Relaxed structures from a DFT study of these cases:
- the reaction HfCl* + 3 F* → Hf vacancy + HfF3Cl(g) at a top Hf atom (originally bonded to 5 F and 1 O) on amorphous HfO2 with 6.7 F per nm²
- the reaction Hf* + F* + HCl(g) → HfCl* + HF(g) at a top Hf atom (originally bonded to 5 F and 1 O) on amorphous HfO2 with 6.7 F per nm²
- the reaction Hf* + 4 F* → Hf vacancy + HfF4(g) at a top Hf atom (originally bonded to 5 F and 1 O) on amorphous HfO2 with 6.7 F per nm²
- a top Hf atom (originally bonded to 5 F and 1 O) carrying 1 Cl (the surface has 1 F fewer) on amorphous HfO2 with 6.7 F per nm²
- the reaction Hf* + 4 F* + SiCl4(g) → Hf vacancy + HfF3Cl(g) + SiFCl3(g) at a top Hf atom (originally bonded to 5 F and 1 O) on amorphous HfO2 with 6.7 F per nm²
- the reaction Hf* + F* + SiCl4(g) → HfCl* + SiFCl3(g) at a top Hf atom (originally bonded to 5 F and 1 O) on amorphous HfO2 with 6.7 F per nm²
- the reaction Hf* + 4 F* + HCl(g) → Hf vacancy + HfF3Cl(g) + HF(g) at a top Hf atom (originally bonded to 5 F and 1 O) on amorphous HfO2 with 6.7 F per nm²

They can include metastable forms and reference structures, such as a clean host or a free molecule. Learned potentials proposed many of the starting structures, and made any amorphous part.

A slab (F8H6Hf28O55), relaxed in r2SCAN+rVV10 with the first 49 atoms held:
97
Lattice="11.0452 0 0 -0.3012 10.8186 0 0 0 32.5" pbc="T T F"
H 3.936 6.808 6
O 4.147 7.473 6.655
H 0.503 1.544 7.021
H 2.618 3.776 7.005
O 1.034 0.885 7.479
O 1.971 3.436 7.627
H 6.892 8.544 7.691
O 1.544 9.102 7.869
O 9.528 8.735 8.066
Hf 3.057 7.979 8.209
H 4.377 10.627 8.22
O 2.018 6.307 8.3
O 4.565 9.685 8.312
O 6.901 8.257 8.61
Hf -0.088 9.996 8.559
O 10.165 4.413 8.75
Hf 2.333 1.742 8.914
O 4.261 1.958 8.916
Hf 1.026 4.792 8.981
H 6.879 6.044 8.958
O 9.872 0.572 9.287
O 6.962 5.309 9.578
O 7.571 2.533 9.751
Hf 8.725 8.243 9.782
O 1.72 0.124 9.932
Hf 5.617 9.168 10.042
O 1.548 3.061 10.13
Hf 8.717 4.309 10.109
O 3.958 7.954 10.117
Hf 5.618 2.347 10.356
O 9.403 6.454 10.389
O 10.53 9.066 10.431
O 5.564 0.263 10.567
Hf 8.797 1.012 10.78
O 7.66 9.826 10.836
O 0.983 5.385 10.872
O 5.046 4.194 10.951
O 6.887 7.56 10.973
O 9.74 2.813 11.216
Hf 6.206 5.764 11.69
O 1.466 8.172 11.661
Hf 0.733 10.249 11.7
Hf -0.152 6.857 11.828
Hf 0.517 3.438 11.92
O 7.726 4.499 11.956
O 4.279 2.079 12.061
O 6.846 1.814 12.203
Hf 3.387 7.977 12.179
O 5.192 9.052 12.168
O 9.942 0.186 12.27
O 0.973 1.496 12.355
O 4.181 6.145 12.361
O 10.298 5.041 12.611
O 2.767 10.194 12.584
Hf 5.16 0.323 12.651
Hf 7.39 8.704 12.745
Hf 4.037 3.961 12.816
O 9.405 8.119 12.823
O 2.051 4.093 13.187
O 6.862 6.835 13.388
O 6.704 10.458 13.516
Hf 7.39 3.179 13.607
O 5.777 4.398 13.658
O 0.41 9.893 13.733
O 0.403 6.852 13.934
Hf 10.733 1.061 14.001
O 2.974 8.087 14.233
O 8.798 1.779 14.343
O -0.043 3.142 14.253
O 3.796 2.723 14.537
O 4.444 0.111 14.553
Hf 10.303 5.129 14.597
O 8.315 4.734 14.751
Hf 10.124 8.613 14.776
Hf 2.224 10.106 14.758
O 7.856 8.664 14.924
O 1.532 1.175 15.032
O 6.404 1.906 14.972
Hf 1.919 3.299 15.128
Hf 7.783 0.232 15.187
Hf 7.492 6.596 15.243
O 3.317 5.159 15.372
Hf 1.912 6.85 15.404
O 9.51 10.513 15.358
O 9.484 6.819 15.621
O 0.854 5.022 15.843
F 5.478 7.112 15.762
Hf 4.633 1.604 15.914
O 0.957 8.607 15.864
F 3.352 0.02 16.642
F 6.428 0.175 16.727
F 5.229 3.509 16.781
Hf 4.641 5.486 16.775
F 2.878 2.642 16.866
F 6.781 5.552 16.911
F 3.182 7.05 17.045
F 4.227 5.27 18.609

A slab (ClF7H6Hf28O55), relaxed in r2SCAN+rVV10 with the first 49 atoms held:
97
Lattice="11.0452 0 0 -0.3012 10.8186 0 0 0 32.5" pbc="T T F"
H 3.936 6.808 6
O 4.147 7.473 6.655
H 0.503 1.544 7.021
H 2.618 3.776 7.005
O 1.034 0.885 7.479
O 1.971 3.436 7.627
H 6.892 8.544 7.691
O 1.544 9.102 7.869
O 9.528 8.735 8.066
Hf 3.057 7.979 8.209
H 4.377 10.627 8.22
O 2.018 6.307 8.3
O 4.565 9.685 8.312
O 6.901 8.257 8.61
Hf -0.088 9.996 8.559
O 10.165 4.413 8.75
Hf 2.333 1.742 8.914
O 4.261 1.958 8.916
Hf 1.026 4.792 8.981
H 6.879 6.044 8.958
O 9.872 0.572 9.287
O 6.962 5.309 9.578
O 7.571 2.533 9.751
Hf 8.725 8.243 9.782
O 1.72 0.124 9.932
Hf 5.617 9.168 10.042
O 1.548 3.061 10.13
Hf 8.717 4.309 10.109
O 3.958 7.954 10.117
Hf 5.618 2.347 10.356
O 9.403 6.454 10.389
O 10.53 9.066 10.431
O 5.564 0.263 10.567
Hf 8.797 1.012 10.78
O 7.66 9.826 10.836
O 0.983 5.385 10.872
O 5.046 4.194 10.951
O 6.887 7.56 10.973
O 9.74 2.813 11.216
Hf 6.206 5.764 11.69
O 1.466 8.172 11.661
Hf 0.733 10.249 11.7
Hf -0.152 6.857 11.828
Hf 0.517 3.438 11.92
O 7.726 4.499 11.956
O 4.279 2.079 12.061
O 6.846 1.814 12.203
Hf 3.387 7.977 12.179
O 5.192 9.052 12.168
O 9.944 0.187 12.269
O 0.975 1.497 12.355
O 4.18 6.145 12.361
O 10.298 5.042 12.612
O 2.768 10.194 12.583
Hf 5.16 0.323 12.651
Hf 7.388 8.703 12.745
Hf 4.036 3.959 12.812
O 9.403 8.119 12.822
O 2.05 4.1 13.193
O 6.859 6.836 13.389
O 6.704 10.458 13.517
Hf 7.388 3.18 13.608
O 5.775 4.397 13.651
O 0.409 9.894 13.733
O 0.401 6.855 13.934
Hf 10.732 1.061 14
O 2.973 8.087 14.233
O 8.797 1.779 14.341
O -0.043 3.142 14.254
O 3.794 2.728 14.536
O 4.442 0.119 14.551
Hf 10.302 5.13 14.597
O 8.313 4.734 14.751
Hf 10.121 8.612 14.775
Hf 2.223 10.108 14.758
O 7.854 8.663 14.925
O 1.531 1.175 15.031
O 6.404 1.91 14.977
Hf 1.918 3.297 15.131
Hf 7.783 0.232 15.188
Hf 7.488 6.594 15.245
O 3.326 5.165 15.405
Hf 1.909 6.857 15.406
O 9.508 10.513 15.357
O 9.482 6.818 15.62
O 0.857 5.024 15.839
F 5.469 7.107 15.763
Hf 4.632 1.609 15.914
O 0.954 8.608 15.865
F 3.353 0.016 16.638
F 6.427 0.17 16.724
F 5.221 3.532 16.76
Hf 4.634 5.503 16.802
F 2.879 2.63 16.864
F 6.775 5.557 16.912
F 3.188 7.08 17.039
Cl 4.169 5.23 19.089

A slab (ClF7H6Hf28O55), relaxed in r2SCAN+rVV10 with the first 49 atoms held:
97
Lattice="11.0452 0 0 -0.3012 10.8186 0 0 0 32.5" pbc="T T F"
H 3.936 6.808 6
O 4.147 7.473 6.655
H 0.503 1.544 7.021
H 2.618 3.776 7.005
O 1.034 0.885 7.479
O 1.971 3.436 7.627
H 6.892 8.544 7.691
O 1.544 9.102 7.869
O 9.528 8.735 8.066
Hf 3.057 7.979 8.209
H 4.377 10.627 8.22
O 2.018 6.307 8.3
O 4.565 9.685 8.312
O 6.901 8.257 8.61
Hf -0.088 9.996 8.559
O 10.165 4.413 8.75
Hf 2.333 1.742 8.914
O 4.261 1.958 8.916
Hf 1.026 4.792 8.981
H 6.879 6.044 8.958
O 9.872 0.572 9.287
O 6.962 5.309 9.578
O 7.571 2.533 9.751
Hf 8.725 8.243 9.782
O 1.72 0.124 9.932
Hf 5.617 9.168 10.042
O 1.548 3.061 10.13
Hf 8.717 4.309 10.109
O 3.958 7.954 10.117
Hf 5.618 2.347 10.356
O 9.403 6.454 10.389
O 10.53 9.066 10.431
O 5.564 0.263 10.567
Hf 8.797 1.012 10.78
O 7.66 9.826 10.836
O 0.983 5.385 10.872
O 5.046 4.194 10.951
O 6.887 7.56 10.973
O 9.74 2.813 11.216
Hf 6.206 5.764 11.69
O 1.466 8.172 11.661
Hf 0.733 10.249 11.7
Hf -0.152 6.857 11.828
Hf 0.517 3.438 11.92
O 7.726 4.499 11.956
O 4.279 2.079 12.061
O 6.846 1.814 12.203
Hf 3.387 7.977 12.179
O 5.192 9.052 12.168
O 9.945 0.189 12.269
O 0.976 1.498 12.355
O 4.177 6.145 12.358
Hf 5.166 0.324 12.65
O 10.292 5.042 12.613
O 2.767 10.194 12.585
Hf 7.389 8.697 12.745
Hf 4.033 3.958 12.806
O 9.407 8.125 12.823
O 2.046 4.099 13.193
O 6.87 6.835 13.389
O 6.706 10.455 13.52
Hf 7.387 3.187 13.604
O 5.772 4.388 13.633
O 0.411 9.898 13.732
O 0.411 6.85 13.927
Hf 10.733 1.064 14
O 2.973 8.085 14.238
O 8.797 1.786 14.341
O -0.047 3.143 14.251
O 4.445 0.115 14.55
O 3.795 2.73 14.537
Hf 10.291 5.13 14.6
O 8.291 4.745 14.783
Hf 10.126 8.62 14.773
Hf 2.224 10.109 14.756
O 7.85 8.659 14.932
O 1.532 1.177 15.035
O 6.402 1.912 14.969
Hf 1.913 3.303 15.131
Hf 7.781 0.244 15.187
Hf 7.503 6.619 15.267
O 3.277 5.137 15.418
Hf 1.898 6.856 15.404
O 9.504 10.516 15.353
O 9.505 6.828 15.606
F 5.451 6.877 15.687
O 0.833 5.023 15.844
Hf 4.632 1.604 15.908
O 0.953 8.612 15.863
F 3.352 0.015 16.637
F 6.418 0.183 16.721
F 5.262 3.524 16.776
F 2.899 2.64 16.865
Hf 4.523 5.431 16.883
F 3.179 7.081 17.056
Cl 7.028 5.809 17.658
F 3.843 5.077 18.611

A slab (ClF7H6Hf28O55), relaxed in r2SCAN+rVV10 with the first 49 atoms held:
97
Lattice="11.0452 0 0 -0.3012 10.8186 0 0 0 32.5" pbc="T T F"
H 3.936 6.808 6
O 4.147 7.473 6.655
H 0.503 1.544 7.021
H 2.618 3.776 7.005
O 1.034 0.885 7.479
O 1.971 3.436 7.627
H 6.892 8.544 7.691
O 1.544 9.102 7.869
O 9.528 8.735 8.066
Hf 3.057 7.979 8.209
H 4.377 10.627 8.22
O 2.018 6.307 8.3
O 4.565 9.685 8.312
O 6.901 8.257 8.61
Hf -0.088 9.996 8.559
O 10.165 4.413 8.75
Hf 2.333 1.742 8.914
O 4.261 1.958 8.916
Hf 1.026 4.792 8.981
H 6.879 6.044 8.958
O 9.872 0.572 9.287
O 6.962 5.309 9.578
O 7.571 2.533 9.751
Hf 8.725 8.243 9.782
O 1.72 0.124 9.932
Hf 5.617 9.168 10.042
O 1.548 3.061 10.13
Hf 8.717 4.309 10.109
O 3.958 7.954 10.117
Hf 5.618 2.347 10.356
O 9.403 6.454 10.389
O 10.53 9.066 10.431
O 5.564 0.263 10.567
Hf 8.797 1.012 10.78
O 7.66 9.826 10.836
O 0.983 5.385 10.872
O 5.046 4.194 10.951
O 6.887 7.56 10.973
O 9.74 2.813 11.216
Hf 6.206 5.764 11.69
O 1.466 8.172 11.661
Hf 0.733 10.249 11.7
Hf -0.152 6.857 11.828
Hf 0.517 3.438 11.92
O 7.726 4.499 11.956
O 4.279 2.079 12.061
O 6.846 1.814 12.203
Hf 3.387 7.977 12.179
O 5.192 9.052 12.168
O 9.953 0.182 12.266
O 4.186 6.138 12.342
O 0.982 1.494 12.358
Hf 5.16 0.313 12.636
O 10.296 5.048 12.599
O 2.767 10.203 12.566
Hf 7.393 8.707 12.745
Hf 4.063 3.976 12.847
O 9.404 8.114 12.806
O 2.069 4.02 13.179
O 6.805 6.848 13.434
O 6.719 10.467 13.482
Hf 7.435 3.163 13.59
O 5.815 4.352 13.615
O 0.424 9.914 13.737
O 0.372 6.881 13.94
Hf 10.755 1.067 14.001
O -0.071 3.156 14.213
O 2.978 8.13 14.228
O 8.825 1.734 14.321
O 4.473 0.031 14.541
Hf 10.267 5.151 14.58
O 3.845 2.761 14.788
O 8.309 4.707 14.759
Hf 10.125 8.594 14.769
Hf 2.222 10.081 14.759
O 7.886 8.708 14.879
O 6.471 1.872 14.969
O 1.534 1.242 15.089
Hf 1.883 3.323 15.101
O 3.37 5.331 15.102
Hf 7.855 0.152 15.162
Hf 7.4 6.548 15.269
Hf 1.931 6.82 15.385
O 9.566 10.505 15.376
O 9.401 6.815 15.614
O 0.829 5.036 15.772
O 0.989 8.634 15.849
Hf 4.811 1.453 15.922
F 6.287 5.008 16.293
Cl 5.491 7.57 16.544
F 3.35 0.1 16.665
F 6.484 0.108 16.704
Hf 4.304 5.004 16.885
F 2.679 3.638 17.046
F 2.771 6.519 17.237
F 5.048 3.025 17.275
F 4.522 5.352 18.74

A slab (ClF7H6Hf28O55), relaxed in r2SCAN+rVV10 with the first 49 atoms held:
97
Lattice="11.0452 0 0 -0.3012 10.8186 0 0 0 32.5" pbc="T T F"
H 3.936 6.808 6
O 4.147 7.473 6.655
H 0.503 1.544 7.021
H 2.618 3.776 7.005
O 1.034 0.885 7.479
O 1.971 3.436 7.627
H 6.892 8.544 7.691
O 1.544 9.102 7.869
O 9.528 8.735 8.066
Hf 3.057 7.979 8.209
H 4.377 10.627 8.22
O 2.018 6.307 8.3
O 4.565 9.685 8.312
O 6.901 8.257 8.61
Hf -0.088 9.996 8.559
O 10.165 4.413 8.75
Hf 2.333 1.742 8.914
O 4.261 1.958 8.916
Hf 1.026 4.792 8.981
H 6.879 6.044 8.958
O 9.872 0.572 9.287
O 6.962 5.309 9.578
O 7.571 2.533 9.751
Hf 8.725 8.243 9.782
O 1.72 0.124 9.932
Hf 5.617 9.168 10.042
O 1.548 3.061 10.13
Hf 8.717 4.309 10.109
O 3.958 7.954 10.117
Hf 5.618 2.347 10.356
O 9.403 6.454 10.389
O 10.53 9.066 10.431
O 5.564 0.263 10.567
Hf 8.797 1.012 10.78
O 7.66 9.826 10.836
O 0.983 5.385 10.872
O 5.046 4.194 10.951
O 6.887 7.56 10.973
O 9.74 2.813 11.216
Hf 6.206 5.764 11.69
O 1.466 8.172 11.661
Hf 0.733 10.249 11.7
Hf -0.152 6.857 11.828
Hf 0.517 3.438 11.92
O 7.726 4.499 11.956
O 4.279 2.079 12.061
O 6.846 1.814 12.203
Hf 3.387 7.977 12.179
O 5.192 9.052 12.168
O 9.943 0.193 12.268
O 0.977 1.501 12.354
O 4.178 6.144 12.36
O 10.296 5.043 12.608
O 2.764 10.188 12.582
Hf 5.168 0.325 12.652
Hf 7.389 8.699 12.745
Hf 4.034 3.957 12.805
O 9.403 8.119 12.818
O 2.053 4.117 13.212
O 6.86 6.832 13.388
O 6.707 10.456 13.512
Hf 7.384 3.18 13.607
O 5.769 4.398 13.648
O 0.402 9.905 13.728
O 0.403 6.851 13.939
Hf 10.729 1.065 13.999
O -0.045 3.143 14.244
O 2.963 8.081 14.241
O 8.793 1.783 14.346
O 4.429 0.119 14.544
O 3.795 2.761 14.553
Hf 10.296 5.129 14.594
O 8.308 4.731 14.751
Hf 10.117 8.617 14.775
Hf 2.212 10.1 14.757
O 6.39 1.892 14.945
O 7.847 8.662 14.926
O 1.528 1.185 15.037
Hf 1.913 3.297 15.143
Hf 7.778 0.233 15.184
Hf 7.488 6.592 15.247
Hf 1.899 6.852 15.419
O 9.502 10.518 15.354
O 3.318 5.226 15.533
O 9.481 6.819 15.617
O 0.841 5.014 15.838
F 5.493 7.056 15.788
O 0.921 8.625 15.844
Hf 4.628 1.596 15.912
F 3.343 0.015 16.636
F 6.411 0.186 16.72
F 5.291 3.463 16.774
F 2.895 2.636 16.874
Hf 4.707 5.433 16.889
F 6.838 5.545 16.953
Cl 3.132 7.382 17.575
F 4.391 5.029 18.715

A slab (F4H6Hf27O55), relaxed in r2SCAN+rVV10 with the first 49 atoms held:
92
Lattice="11.0452 0 0 -0.3012 10.8186 0 0 0 32.5" pbc="T T F"
H 3.936 6.808 6
O 4.147 7.473 6.655
H 0.503 1.544 7.021
H 2.618 3.776 7.005
O 1.034 0.885 7.479
O 1.971 3.436 7.627
H 6.892 8.544 7.691
O 1.544 9.102 7.869
O 9.528 8.735 8.066
Hf 3.057 7.979 8.209
H 4.377 10.627 8.22
O 2.018 6.307 8.3
O 4.565 9.685 8.312
O 6.901 8.257 8.61
Hf -0.088 9.996 8.559
O 10.165 4.413 8.75
Hf 2.333 1.742 8.914
O 4.261 1.958 8.916
Hf 1.026 4.792 8.981
H 6.879 6.044 8.958
O 9.872 0.572 9.287
O 6.962 5.309 9.578
O 7.571 2.533 9.751
Hf 8.725 8.243 9.782
O 1.72 0.124 9.932
Hf 5.617 9.168 10.042
O 1.548 3.061 10.13
Hf 8.717 4.309 10.109
O 3.958 7.954 10.117
Hf 5.618 2.347 10.356
O 9.403 6.454 10.389
O 10.53 9.066 10.431
O 5.564 0.263 10.567
Hf 8.797 1.012 10.78
O 7.66 9.826 10.836
O 0.983 5.385 10.872
O 5.046 4.194 10.951
O 6.887 7.56 10.973
O 9.74 2.813 11.216
Hf 6.206 5.764 11.69
O 1.466 8.172 11.661
Hf 0.733 10.249 11.7
Hf -0.152 6.857 11.828
Hf 0.517 3.438 11.92
O 7.726 4.499 11.956
O 4.279 2.079 12.061
O 6.846 1.814 12.203
Hf 3.387 7.977 12.179
O 5.192 9.052 12.168
O 9.935 0.184 12.264
O 0.964 1.498 12.37
O 4.141 6.144 12.359
Hf 5.165 0.325 12.624
O 10.324 5.028 12.643
O 2.764 10.187 12.56
Hf 4.004 3.954 12.769
O 9.368 8.096 12.795
Hf 7.36 8.706 12.766
O 2.043 4.072 13.212
O 6.745 6.878 13.418
Hf 7.371 3.221 13.622
O 5.773 4.435 13.573
O 6.651 10.457 13.601
O 0.383 9.884 13.72
O 0.397 6.901 13.918
Hf 10.704 1.06 13.996
O 8.77 1.778 14.272
O 2.997 8.123 14.259
O -0.044 3.108 14.378
O 4.37 0.268 14.486
O 3.882 2.899 14.553
Hf 10.452 5.108 14.613
Hf 10.085 8.604 14.746
Hf 2.224 10.127 14.714
O 8.408 4.704 14.753
O 7.902 8.611 14.902
O 1.526 1.114 15.032
Hf 7.766 0.32 15.218
O 6.458 2.077 15.169
Hf 7.587 6.546 15.208
Hf 2.011 3.119 15.256
O 9.468 10.535 15.354
Hf 1.89 7.031 15.505
O 9.579 6.783 15.646
O 1.191 5.055 15.718
O 0.895 8.678 15.892
Hf 4.601 1.574 15.97
F 3.075 10.634 16.576
F 6.32 0.161 16.699
F 6.443 6.332 16.7
O 3.112 2.562 16.828
F 3.171 6.842 16.908

A slab (F4H6Hf27O55), relaxed in r2SCAN+rVV10 with the first 49 atoms held:
92
Lattice="11.0452 0 0 -0.3012 10.8186 0 0 0 32.5" pbc="T T F"
H 3.936 6.808 6
O 4.147 7.473 6.655
H 0.503 1.544 7.021
H 2.618 3.776 7.005
O 1.034 0.885 7.479
O 1.971 3.436 7.627
H 6.892 8.544 7.691
O 1.544 9.102 7.869
O 9.528 8.735 8.066
Hf 3.057 7.979 8.209
H 4.377 10.627 8.22
O 2.018 6.307 8.3
O 4.565 9.685 8.312
O 6.901 8.257 8.61
Hf -0.088 9.996 8.559
O 10.165 4.413 8.75
Hf 2.333 1.742 8.914
O 4.261 1.958 8.916
Hf 1.026 4.792 8.981
H 6.879 6.044 8.958
O 9.872 0.572 9.287
O 6.962 5.309 9.578
O 7.571 2.533 9.751
Hf 8.725 8.243 9.782
O 1.72 0.124 9.932
Hf 5.617 9.168 10.042
O 1.548 3.061 10.13
Hf 8.717 4.309 10.109
O 3.958 7.954 10.117
Hf 5.618 2.347 10.356
O 9.403 6.454 10.389
O 10.53 9.066 10.431
O 5.564 0.263 10.567
Hf 8.797 1.012 10.78
O 7.66 9.826 10.836
O 0.983 5.385 10.872
O 5.046 4.194 10.951
O 6.887 7.56 10.973
O 9.74 2.813 11.216
Hf 6.206 5.764 11.69
O 1.466 8.172 11.661
Hf 0.733 10.249 11.7
Hf -0.152 6.857 11.828
Hf 0.517 3.438 11.92
O 7.726 4.499 11.956
O 4.279 2.079 12.061
O 6.846 1.814 12.203
Hf 3.387 7.977 12.179
O 5.192 9.052 12.168
O 9.926 0.174 12.263
O 4.162 6.156 12.288
O 0.967 1.47 12.367
O 10.327 5.021 12.646
O 2.784 10.217 12.588
Hf 5.118 0.327 12.65
Hf 4.014 4.023 12.802
O 9.379 8.071 12.819
Hf 7.364 8.717 12.768
O 2.032 3.98 13.193
O 6.743 6.893 13.416
Hf 7.421 3.22 13.584
O 5.811 4.42 13.567
O 6.605 10.461 13.616
O 0.361 9.86 13.67
O 0.43 6.849 13.946
Hf 10.727 1.049 13.998
O 3.045 8.121 14.221
O 8.795 1.741 14.262
O -0.029 3.081 14.36
O 3.905 2.798 14.483
Hf 10.436 5.095 14.635
Hf 2.148 10.007 14.641
O 4.313 0.113 14.792
O 8.398 4.707 14.767
F 3.436 5.426 14.847
Hf 10.138 8.563 14.772
O 7.899 8.64 14.904
O 1.544 1.065 15.075
O 6.526 2.115 15.134
Hf 7.819 0.27 15.211
Hf 2.031 3.116 15.229
Hf 7.574 6.555 15.203
O 9.515 10.505 15.362
Hf 2.054 6.809 15.452
O 9.56 6.781 15.653
O 1.072 4.961 15.809
O 0.996 8.665 15.782
Hf 4.717 1.701 15.899
F 6.421 0.216 16.726
F 6.424 6.36 16.695
O 3.163 2.491 16.808
F 2.826 7.069 17.172

A slab (F4H6Hf27O55), relaxed in r2SCAN+rVV10 with the first 49 atoms held:
92
Lattice="11.0452 0 0 -0.3012 10.8186 0 0 0 32.5" pbc="T T F"
H 3.936 6.808 6
O 4.147 7.473 6.655
H 0.503 1.544 7.021
H 2.618 3.776 7.005
O 1.034 0.885 7.479
O 1.971 3.436 7.627
H 6.892 8.544 7.691
O 1.544 9.102 7.869
O 9.528 8.735 8.066
Hf 3.057 7.979 8.209
H 4.377 10.627 8.22
O 2.018 6.307 8.3
O 4.565 9.685 8.312
O 6.901 8.257 8.61
Hf -0.088 9.996 8.559
O 10.165 4.413 8.75
Hf 2.333 1.742 8.914
O 4.261 1.958 8.916
Hf 1.026 4.792 8.981
H 6.879 6.044 8.958
O 9.872 0.572 9.287
O 6.962 5.309 9.578
O 7.571 2.533 9.751
Hf 8.725 8.243 9.782
O 1.72 0.124 9.932
Hf 5.617 9.168 10.042
O 1.548 3.061 10.13
Hf 8.717 4.309 10.109
O 3.958 7.954 10.117
Hf 5.618 2.347 10.356
O 9.403 6.454 10.389
O 10.53 9.066 10.431
O 5.564 0.263 10.567
Hf 8.797 1.012 10.78
O 7.66 9.826 10.836
O 0.983 5.385 10.872
O 5.046 4.194 10.951
O 6.887 7.56 10.973
O 9.74 2.813 11.216
Hf 6.206 5.764 11.69
O 1.466 8.172 11.661
Hf 0.733 10.249 11.7
Hf -0.152 6.857 11.828
Hf 0.517 3.438 11.92
O 7.726 4.499 11.956
O 4.279 2.079 12.061
O 6.846 1.814 12.203
Hf 3.387 7.977 12.179
O 5.192 9.052 12.168
O 0.816 1.399 12.276
O 4.185 6.142 12.264
O 9.753 0.144 12.37
O 2.765 10.176 12.549
Hf 5.121 0.325 12.613
O 10.324 5.025 12.618
Hf 7.386 8.726 12.747
Hf 3.998 4.122 12.758
O 9.384 8.044 12.829
O 2.17 3.407 13.092
O 6.715 6.875 13.42
Hf 7.376 3.136 13.634
O 6.631 10.451 13.57
O 5.71 4.225 13.674
O 0.383 9.883 13.693
O 0.423 6.803 13.933
Hf 10.719 1.054 14
O -0.059 3.142 14.212
O 3.072 8.105 14.225
O 8.785 1.756 14.401
O 4.322 0.263 14.507
O 3.108 5.069 14.589
Hf 10.321 5.118 14.617
O 8.3 4.722 14.764
Hf 10.199 8.565 14.789
Hf 2.154 10.045 14.754
O 7.867 8.678 14.905
O 1.538 1.147 15.021
O 6.423 1.874 15.147
Hf 1.958 3.332 15.104
Hf 7.862 0.146 15.196
Hf 7.53 6.606 15.221
Hf 2.115 6.679 15.343
O 9.56 10.479 15.388
O 9.51 6.795 15.641
O 0.981 8.607 15.768
O 0.875 4.919 15.875
Hf 4.805 1.213 16.104
O 3.592 2.685 16.1
F 6.38 6.458 16.72
F 3.124 10.532 16.685
F 6.218 10.776 16.793
F 2.894 6.834 17.072

A slab (F4H6Hf27O55), relaxed in r2SCAN+rVV10 with the first 49 atoms held:
92
Lattice="11.0452 0 0 -0.3012 10.8186 0 0 0 32.5" pbc="T T F"
H 3.936 6.808 6
O 4.147 7.473 6.655
H 0.503 1.544 7.021
H 2.618 3.776 7.005
O 1.034 0.885 7.479
O 1.971 3.436 7.627
H 6.892 8.544 7.691
O 1.544 9.102 7.869
O 9.528 8.735 8.066
Hf 3.057 7.979 8.209
H 4.377 10.627 8.22
O 2.018 6.307 8.3
O 4.565 9.685 8.312
O 6.901 8.257 8.61
Hf -0.088 9.996 8.559
O 10.165 4.413 8.75
Hf 2.333 1.742 8.914
O 4.261 1.958 8.916
Hf 1.026 4.792 8.981
H 6.879 6.044 8.958
O 9.872 0.572 9.287
O 6.962 5.309 9.578
O 7.571 2.533 9.751
Hf 8.725 8.243 9.782
O 1.72 0.124 9.932
Hf 5.617 9.168 10.042
O 1.548 3.061 10.13
Hf 8.717 4.309 10.109
O 3.958 7.954 10.117
Hf 5.618 2.347 10.356
O 9.403 6.454 10.389
O 10.53 9.066 10.431
O 5.564 0.263 10.567
Hf 8.797 1.012 10.78
O 7.66 9.826 10.836
O 0.983 5.385 10.872
O 5.046 4.194 10.951
O 6.887 7.56 10.973
O 9.74 2.813 11.216
Hf 6.206 5.764 11.69
O 1.466 8.172 11.661
Hf 0.733 10.249 11.7
Hf -0.152 6.857 11.828
Hf 0.517 3.438 11.92
O 7.726 4.499 11.956
O 4.279 2.079 12.061
O 6.846 1.814 12.203
Hf 3.387 7.977 12.179
O 5.192 9.052 12.168
O 9.917 0.174 12.299
O 4.171 6.146 12.324
O 0.946 1.475 12.352
Hf 5.124 0.316 12.615
O 10.3 5.03 12.643
O 2.767 10.2 12.565
Hf 7.39 8.731 12.746
Hf 4.048 4.002 12.851
O 9.42 8.078 12.855
O 2.048 3.94 13.137
O 6.756 6.906 13.417
O 6.682 10.475 13.536
Hf 7.397 3.179 13.602
O 5.825 4.41 13.61
O 0.415 9.888 13.735
O 0.492 6.778 13.904
Hf 10.782 1.076 14.026
O 3.04 8.116 14.238
O 8.82 1.774 14.332
O 0 3.141 14.332
O 4.461 0.067 14.544
O 3.897 2.729 14.556
Hf 10.313 5.083 14.636
O 8.318 4.717 14.819
Hf 10.158 8.631 14.803
Hf 2.21 10.075 14.778
O 7.89 8.694 14.914
O 1.609 1.169 15.044
O 3.168 5.206 14.993
O 6.454 1.979 15.123
Hf 7.826 0.226 15.187
Hf 2.023 3.406 15.15
Hf 7.54 6.615 15.213
Hf 1.959 6.734 15.256
O 9.549 10.521 15.396
O 9.534 6.821 15.6
O 1.005 8.59 15.848
Hf 4.646 1.496 15.86
O 0.831 5.021 15.94
F 6.436 0.082 16.694
F 6.376 6.508 16.715
F 3.071 10.739 16.657
F 3.168 2.671 16.892
